Relaxed structures: amorphous As27Si8S48Se17

A learned potential made each cell by melting and quenching, and DFT then relaxed it at 0 K.

A cell of the glass, with its volume free (As26S47Se17Si8), relaxed in r2SCAN+rVV10:
98
Lattice="14.0454 0 0 0 14.0454 0 0 0 14.0454" pbc="T T T"
Si 5.887 5.256 0.104
S 10.544 9.196 0.138
As 9.446 7.193 0.193
Si 10.902 4.601 0.348
Si 8.71 10.282 0.251
S 12.843 3.705 0.35
S 13.361 7.588 0.418
S 2.515 8.856 0.834
As 13.308 13.375 1.038
Se 4.491 3.915 1.273
As 5.886 1.074 1.523
As 9.613 1.479 1.544
As 2.033 11.929 1.504
S 1.71 5.431 1.643
Si 1.084 7.465 1.588
S 13.884 11.256 1.564
S 5.882 12.864 1.62
S 7.114 5.84 1.731
S 1.246 0.068 1.817
S 7.639 9.759 2.004
Se 10.533 6.06 2.059
As 13.145 2.872 2.43
Se 7.674 1.874 2.96
S 4.262 1.211 3.134
As 5.569 5.016 3.179
Se 10.906 2.514 3.303
S 4.601 7.075 3.356
As 9.434 9.419 3.409
Si 1.046 5.617 3.649
S 0.764 7.757 3.686
Se 4.447 10.53 3.711
S 2.499 11.504 3.675
As 6.093 12.368 3.78
S 13.247 4.597 3.955
S 9.873 12.743 4.103
S 8.209 7.994 4.622
S 5.118 0.212 4.672
S 8.964 11.08 4.936
S 12.905 14.019 5.122
S 2.406 4.994 5.176
Se 11.845 8.128 5.173
As 3.533 7.002 5.344
Se 9.844 5.221 5.643
S 0.128 10.726 5.914
As 11.902 10.411 5.98
As 10.919 13.426 6.026
S 2.097 13.519 6.104
S 10.062 1.526 6.331
As 9.745 7.512 6.282
Si 0.083 12.814 6.415
Se 5.549 6.483 6.623
S 7.724 13.333 6.806
S 1.965 1.131 7.335
S 12.843 3.954 7.511
As 6.685 11.522 7.659
As 8.398 1.263 7.805
As 10.609 4.373 7.811
S 11.46 9.763 8.109
S 2.696 9.017 8.231
As 5.274 4.732 8.255
As 0.489 8.475 8.27
S 13.603 13.039 8.463
As 10.209 11.514 8.819
S 11.161 6.366 8.857
S 8.171 10.483 9.02
Se 7.546 5.095 9.087
Si 13.027 5.359 9.084
S 0.829 6.382 9.226
As 1.608 13.966 9.196
Se 5.09 12.254 9.31
Se 9.52 0.649 9.95
Se 11.737 1.273 9.865
As 2.303 10.504 9.911
Se 4.678 1.821 9.968
As 6.349 0.122 10.072
S 4.199 5.553 10.085
S 0.137 9.811 10.077
S 7.323 6.927 10.309
Se 0.842 1.805 10.437
S 11.261 3.325 10.818
S 12.995 4.367 11.014
Se 10.756 11.04 11.104
Si 5.812 5.921 11.436
S 3.26 9.412 11.686
As 8.603 11.879 11.826
S 6.301 0.132 12.338
As 4.486 1.5 12.386
S 6.682 4.241 12.446
Se 7.331 9.933 12.534
S 3.026 13.819 12.484
Se 0.45 7.092 12.615
As 1.151 1.038 12.754
S 10.649 5.952 12.755
S 13.761 13.368 12.775
As 1.367 9.321 12.904
S 5.048 6.953 13.136
S 9.411 3.119 14.033
S 9.275 12.31 13.986

A cell of the glass, with its volume free (As28S49Se17Si8), relaxed in r2SCAN+rVV10:
102
Lattice="14.167 0 0 0 14.167 0 0 0 14.167" pbc="T T T"
As 6.817 3.098 0.001
S 6.755 5.405 0.138
Se 12.251 8.736 0.323
As 6.188 8.886 0.55
Se 11.199 0.669 0.685
As 3.344 6.066 0.657
As 12.413 2.761 0.766
As 9.2 9.954 0.878
S 7.373 0.186 1.058
Se 1.108 5.513 1.421
As 1.372 3.074 1.537
Se 10.051 3.835 1.624
S 4.806 10.388 1.559
Se 3.743 0.477 1.918
S 12.308 7.216 1.882
S 13.095 12.008 1.878
As 3.104 8.99 1.981
S 7.824 8.536 2.102
S 6.136 3.182 2.172
Si 5.985 1.027 2.272
S 4.316 7.099 2.472
Se 13.555 2.681 2.869
As 9.198 2.454 3.292
S 13.304 13.424 3.317
Se 11.258 7.993 3.682
As 11.055 13.609 3.691
Se 8.061 11.716 3.897
Se 8.082 5.529 4.066
Si 3.998 14.114 4.11
As 13.715 5.463 4.171
S 6.025 0.569 4.375
S 10.938 1.576 4.47
S 3.616 12.088 4.686
S 1.308 4.198 4.841
S 0.555 7.435 4.841
S 8.782 3.758 5.105
Si 12.98 8.564 5.093
As 7.971 9.626 5.136
S 2.643 1.181 5.156
S 13.762 10.548 5.306
As 6.135 6.176 5.408
S 5.712 9.485 5.418
As 4.619 4.108 5.484
S 11.056 12.603 5.759
Si 8.947 12.409 5.897
S 12.461 4.796 5.996
As 5.423 11.655 6.051
Se 13.473 1.422 6.366
S 8.103 0.071 6.611
As 0.1 3.669 6.766
Se 5.841 2.744 7.028
Se 11.808 8.381 7.042
S 8.468 10.727 7.113
As 3.145 0.174 7.163
S 3.638 5.182 7.238
Si 13.252 10.11 7.324
S 1.371 12.95 7.345
S 6.991 6.054 7.475
S 4.301 11.231 7.984
As 9.493 0.133 8.395
As 0.274 0.448 8.392
As 4.684 9.044 8.378
S 0.879 9.581 8.369
S 2.181 1.703 8.527
Se 9.962 2.503 8.491
As 5.476 4.65 8.483
S 12.51 11.573 8.693
S 0.059 6.308 9.201
S 10.814 5.545 9.63
S 6.475 9.128 9.825
Si 14.013 10.621 9.923
S 7.873 0.444 9.987
S 13.256 3.061 9.955
S 3.241 9.004 10.199
Si 11.316 2.194 10.32
Si 12.826 5.141 10.257
S 7.339 12.654 10.297
S 9.201 11.813 10.743
S 11.753 0.157 10.762
S 0.808 12.221 10.921
S 7.767 4.726 10.952
As 0.422 7.41 11.19
S 13.11 9.176 11.22
S 4.855 6.409 11.478
As 5.042 8.713 11.536
S 4.289 11.882 11.553
As 9.856 5.255 11.673
S 4.54 0.855 12.096
As 9.978 13.498 12.068
Se 10.478 2.997 12.282
As 6.955 6.363 12.286
As 2.284 11.148 12.309
Se 13.199 5.812 12.393
Se 11.337 11.807 13.084
Se 4.508 2.689 13.288
As 4.509 13.153 13.464
S 10.24 8.49 13.631
S 7.472 10.437 13.641
S 0.3 2.341 13.849
S 2.31 12.715 13.936
S 2.702 8.114 14.038
As 12.929 13.332 14.125

A cell of the glass, with its volume free (As26S47Se17Si8), relaxed in r2SCAN+rVV10:
98
Lattice="13.8465 0 0 0 13.8465 0 0 0 13.8465" pbc="T T T"
S 12.883 7.83 0.028
S 12.792 2.474 0.051
As 12.709 4.75 0.341
Se 2.413 8.954 0.535
S 2.41 2.336 0.782
Si 4.225 3.325 1.309
S 4.403 9.067 1.269
As 7.168 6.177 1.377
Se 9.245 7.455 1.431
Se 3.778 5.549 1.535
Se 11.323 13.629 1.486
Se 7.924 11.494 1.708
S 8.224 1.151 1.761
Si 6.866 2.773 1.766
Se 0.702 13.187 1.774
As 10.37 11.445 2.004
S 8.236 4.313 2.193
S 13.262 10.179 2.192
As 12.428 7.997 2.285
S 11.927 5.039 2.451
As 6.858 13.415 2.595
S 2.567 13.676 2.828
S 5.177 2.631 3.1
S 6.526 7.176 3.347
Se 0.635 7.273 3.296
As 0.187 4.908 3.376
As 12.771 13.542 3.399
Si 8.601 7.575 3.596
S 12.817 1.958 3.722
As 2.86 11.974 4.316
S 9.176 9.438 4.463
S 7.382 13.748 4.805
S 5.971 10.333 4.944
S 9.433 6.255 5.087
Se 3.239 8.005 5.084
As 9.586 0.279 5.151
Se 3.444 5.679 5.311
As 12.218 10.414 5.312
S 4.251 13.375 5.405
S 13.308 4.616 5.532
Si 13.575 2.488 5.642
S 1.006 12.365 5.612
Si 9.981 8.126 5.942
S 12.091 8.252 6.051
S 0.489 10.451 6.132
S 1.716 1.855 6.153
S 9.457 2.329 6.196
As 7.246 2.923 6.258
As 5.101 8.797 6.39
As 5.546 11.889 6.538
S 9.5 12.499 6.787
Se 11.565 11.857 7.17
S 12.585 1.683 7.345
S 3.942 10.486 7.391
S 3.008 5.405 7.469
As 1.162 6.747 7.624
S 9.021 8.789 7.736
S 6.814 1.303 7.789
Se 7.219 4.847 7.758
Si 0.748 1.214 7.961
As 4.666 1.712 8.429
S 1.012 13.05 8.629
Se 10.425 5.642 8.942
S 0.255 5.305 9.087
S 2.102 8.296 9.062
Si 10.114 7.852 9.312
S 4.487 13.502 9.434
S 1.417 2.178 9.737
As 7.275 3.576 9.832
S 12.133 8.416 9.774
As 6.587 12.805 9.907
As 10.228 1.274 10.182
S 5.07 3.139 10.154
Se 5.714 10.587 10.222
S 11.512 13.215 10.224
As 12.38 6.19 10.308
S 11.861 2.82 10.451
As 6.982 7.453 10.584
As 1.359 0.09 10.686
As 1.524 7.582 11.094
S 9.032 8.361 11.078
Se 7.344 5.278 11.553
S 3.223 6.137 11.604
Se 13.028 13.49 11.76
Se 2.37 9.632 12.049
S 6.989 13.478 12.074
S 9.658 1.498 12.394
As 6.604 10.353 12.446
Si 11.253 2.872 12.493
S 6.003 8.161 12.539
S 2.425 3.396 12.858
S 10.72 4.844 13.111
As 5.097 13.419 13.222
As 2.183 5.593 13.525
S 4.697 11.279 13.454
Se 10.518 10.583 13.646
S 5.81 2.993 13.769
As 12.933 10.114 13.786

A cell of the glass, with its volume free (As28S49Se17Si8), relaxed in r2SCAN+rVV10:
102
Lattice="14.3344 0 0 0 14.3344 0 0 0 14.3344" pbc="T T T"
S 4.021 12.002 0.03
S 12.999 13.941 0.277
As 1.127 4.677 0.549
As 0.847 13.408 0.593
As 10.813 2.771 0.936
S 3.118 3.549 0.95
S 6.687 3.525 0.904
S 12.888 10.287 0.872
S 12.847 6.456 0.954
As 7.412 8.87 0.954
Si 11.992 8.387 1.288
As 5.652 6.303 1.439
As 5.493 1.607 1.463
S 12.938 2.8 1.735
Se 9.894 4.839 1.716
Se 3.776 13.274 1.698
Se 5.145 8.638 1.854
As 6.953 12.657 1.891
S 7.37 0.554 2.249
As 12.839 0.607 2.32
S 9.108 12.056 2.454
Se 0.9 0.327 2.622
As 7.955 3.859 2.759
Si 3.197 3.568 3.067
Si 13.217 6.639 3.078
S 0.973 6.969 3.142
Se 7.129 6.041 3.401
S 11.934 8.343 3.403
S 4.647 2.065 3.545
S 6.198 11.904 3.903
S 1.281 3.378 3.955
S 3.779 5.418 3.981
Si 8.236 11.447 4.297
S 12.645 5.085 4.416
As 1.648 5.488 4.818
Se 8.65 9.245 4.772
As 5.66 8.441 5.684
S 3.363 8.075 5.917
S 13.53 12.641 5.983
As 11.804 6.425 6.111
S 8.973 12.355 6.076
Se 6.897 3.847 6.209
S 11.599 10.023 6.36
S 1.77 0.515 6.586
S 12.874 1.603 6.677
S 5.722 10.421 6.814
As 9.397 10.236 6.851
As 3.488 10.859 6.859
Se 5.373 0.736 6.986
Se 10.754 4.522 7.128
As 5.291 5.45 7.127
Si 14.128 14.301 7.139
Se 13.938 6.756 7.163
S 2.816 3.994 7.276
S 6.604 7.296 7.413
As 12.223 11.761 7.645
S 8.938 1.522 7.708
Si 1.688 2.304 7.762
S 13.967 3.008 7.756
Se 2.8 8.791 7.918
As 6.848 2.357 8.054
As 5.686 13.231 8.471
S 3.591 12.401 8.56
S 13.785 10.524 8.702
S 10.933 7.627 8.949
S 5.285 4.871 9.318
S 13.767 13.986 9.253
As 10.518 5.41 9.387
As 13.151 7.276 9.387
Si 3.301 4.022 9.617
S 2.534 1.978 9.696
As 9.428 1.007 9.861
As 0.606 12.115 9.851
S 11.317 2.264 9.979
S 1.738 5.465 10.116
S 12.602 5.227 10.233
S 5.202 10.036 10.403
S 5.394 14.321 10.524
S 1.744 9.285 10.89
Se 7.9 2.51 11.018
S 6.95 13.256 11.354
As 6.59 8.639 11.56
S 3.942 3.874 11.863
S 13.995 12.082 11.943
As 3.699 9.641 12.046
As 11.989 1.736 12.112
Si 2.098 4.84 12.108
S 12.97 8.801 12.157
Se 4.665 7.462 12.376
Se 3.221 13.019 12.478
As 0.472 10.024 12.642
S 10.341 0.253 12.676
S 0.602 3.55 12.982
As 8.631 1.668 13.15
S 11.11 3.585 13.165
Se 2.145 0.527 13.31
As 11.585 10.208 13.334
Se 7.127 10.27 13.344
Se 7.081 14.092 13.367
S 1.951 6.38 13.592
S 7.36 6.812 14.322
S 10.344 8.532 14.281

A cell of the glass, with its volume free (As26S47Se17Si8), relaxed in r2SCAN+rVV10:
98
Lattice="13.9081 0 0 0 13.9081 0 0 0 13.9081" pbc="T T T"
S 8.102 0.768 0.409
S 3.475 0.945 0.375
Si 7.244 10.619 0.803
As 7.026 5.034 1.041
Se 4.843 6.096 0.976
S 11.907 1.181 1.051
Si 11.034 3.149 1.376
S 6.84 8.634 1.379
S 2.082 11.964 1.408
S 5.76 12.066 1.36
S 12.58 10.097 1.527
S 1.854 8.757 1.647
S 8.942 11.525 1.719
Si 7.553 13.143 1.792
S 12.516 4.462 1.913
As 12.438 7.831 1.957
S 10.137 7.983 2.027
S 6.205 3.196 2.101
Si 7.91 1.924 2.203
As 0.764 2.98 2.785
S 9.634 2.866 2.991
Se 1.645 5.301 2.956
S 9.582 6.338 3.097
As 1.865 10.499 3.095
S 13.39 10.751 3.258
S 7.376 0.363 3.572
S 2.688 2.012 3.989
S 4.786 9.446 4.32
S 4.076 12.867 4.425
S 11.526 12.657 4.474
S 13.421 2.467 4.634
As 5.835 11.467 4.707
S 0.664 7.837 4.868
As 11.089 10.444 4.857
As 0.64 5.56 5.1
As 10.041 7.141 5.171
Se 5.968 5.355 5.287
Si 1.241 1.426 5.356
As 3.896 6.605 5.43
S 0.894 13.214 5.465
S 8.186 8.375 5.624
S 10.074 13.352 5.798
Se 9.129 11.33 6.076
S 9.22 5.359 6.34
S 2.538 5.073 6.373
Si 4.259 9.692 6.376
As 2.922 12.765 6.397
S 2.346 10.562 6.681
As 7.359 6.577 6.844
S 12.145 9.891 6.847
As 0.015 8.491 6.961
S 5.729 11.107 6.991
Se 6.877 1.539 7.132
S 1.764 2.1 7.355
S 4.299 7.819 7.371
Se 12.944 6.404 7.773
Se 12.251 1.432 8.128
As 11.567 13.012 8.076
As 7.253 3.611 8.305
As 5.008 1.201 8.642
Se 0.552 0.865 8.742
S 9.467 13.386 8.842
As 1.172 6.347 8.87
Se 9.15 2.682 9.479
S 5.301 3.298 9.469
S 9.114 10.215 9.715
Se 10.243 4.706 10.063
Se 6.51 13.778 10.099
Se 0.75 4.487 10.329
S 12.079 12.229 10.348
S 11.637 7.927 10.52
Se 1.717 11.617 10.505
S 1.081 7.856 10.717
As 9.912 12.213 10.739
As 3.776 10.936 10.848
S 3.066 1.713 11.16
S 3.905 6.144 11.344
As 9.761 8.848 11.304
S 11.861 2.005 11.521
S 5.348 13.092 11.844
Se 8.291 7.042 11.937
As 1.667 6.055 11.952
As 11.453 4.168 12.077
As 12.749 9 12.209
As 4.869 1.321 12.53
Se 6.789 4.457 12.552
S 7.288 10.392 12.6
S 0.364 13.791 12.768
Si 1.905 1.349 12.905
As 4.417 4.673 12.946
Se 3.737 9.723 12.94
S 10.684 9.981 12.946
As 6.414 8.293 13.054
Si 13.05 1.572 13.223
S 0.719 3.045 13.428
Se 12.784 7.037 13.622
S 9.804 3.821 13.651
As 1.573 10.284 13.865

A cell of the glass, with its volume free (As28S49Se17Si8), relaxed in r2SCAN+rVV10:
102
Lattice="14.2135 0 0 0 14.2135 0 0 0 14.2135" pbc="T T T"
S 13.825 10.651 0.018
As 0.664 12.663 0.222
As 6.77 9.043 0.353
Se 13.875 4.679 0.487
S 10.613 3.45 0.93
Se 1.206 9.589 1.08
As 11.585 13.003 1.079
As 5.738 4.398 1.604
Se 12.446 7.382 1.692
Se 4.67 6.591 1.817
S 9.545 9.191 2.117
As 9.209 0.553 2.19
S 0.307 12.746 2.484
S 11.642 4.073 2.593
S 11.519 9.144 2.64
Se 7.851 4.557 2.723
As 6.331 12.947 2.679
S 11.33 0.21 2.856
S 11.176 5.981 3.006
S 8.552 12.706 2.989
As 1.639 11.032 3.053
Se 5.603 10.76 3.296
S 2.548 8.033 3.798
S 0.89 4.965 3.899
As 4.653 7.234 4.121
S 2.836 0.515 4.377
S 6.231 14.207 4.607
S 13.871 1.688 4.711
Se 0.196 10.257 4.827
As 7.301 3.838 4.935
As 13.755 6.49 4.972
Se 7.018 9.868 5.008
S 4.25 5.224 5.139
S 10.579 11.125 5.08
S 9.37 2.997 5.275
Si 0.249 3.609 5.4
Si 4.378 13.987 5.601
As 2.006 8.968 5.824
As 8.454 11.588 5.902
S 7.592 5.898 5.971
As 1.271 0.802 6.056
S 12.875 4.788 6.208
S 10.934 7.632 6.428
S 3.999 12.061 6.445
Si 10.722 9.731 6.649
Si 5.626 5.721 6.701
S 0.877 7.245 6.735
Se 1.854 2.987 6.887
S 8.251 0.479 7.223
S 4.595 0.863 7.434
As 9.081 2.581 7.491
S 8.828 10.065 7.584
S 11.257 1.988 7.711
S 4.952 7.47 7.764
S 12.5 10.098 7.786
S 5.494 4.271 8.259
As 12.291 7.877 8.316
As 4.457 13.052 8.447
S 1.304 11.276 8.813
S 6.639 12.253 8.78
S 10.815 5.206 8.941
Se 12.736 13.584 8.973
Si 4.612 5.958 9.218
Si 7.79 14.001 9.174
Si 11.526 3.258 9.375
As 10.831 12.118 9.448
S 13.608 3.442 9.744
S 2.639 5.441 9.84
Se 1.54 0.411 10.009
S 10.644 8.29 9.971
As 1.905 9.523 10.075
S 6.596 1.231 10.231
As 0.229 12.602 10.339
S 9.457 13.689 10.467
Se 14.162 8.232 10.719
S 10.183 2.809 10.984
As 9.832 5.096 11.013
S 5.419 6.499 11.122
As 14.054 1.72 11.164
As 11.965 9.001 11.633
Se 11.652 11.393 11.602
Si 3.741 5.276 11.684
S 2.309 10.561 12.029
S 4.471 3.313 12.118
As 4.589 10.65 12.132
As 6.692 0.153 12.242
S 1.463 2.78 12.342
As 6.705 3.742 12.315
As 0.667 4.926 12.502
S 11.421 5.714 12.518
Se 4.286 14.068 12.52
Se 8.498 8.206 13.007
S 2.555 5.933 13.313
As 12.092 3.719 13.407
S 7.144 1.93 13.601
S 4.704 8.981 13.653
S 4.472 12.251 13.743
S 6.8 5.252 14.002
S 13.15 14.038 14.002
Se 7.614 11.263 14.085
Se 9.78 14.123 14.12
As 9.679 9.967 14.164
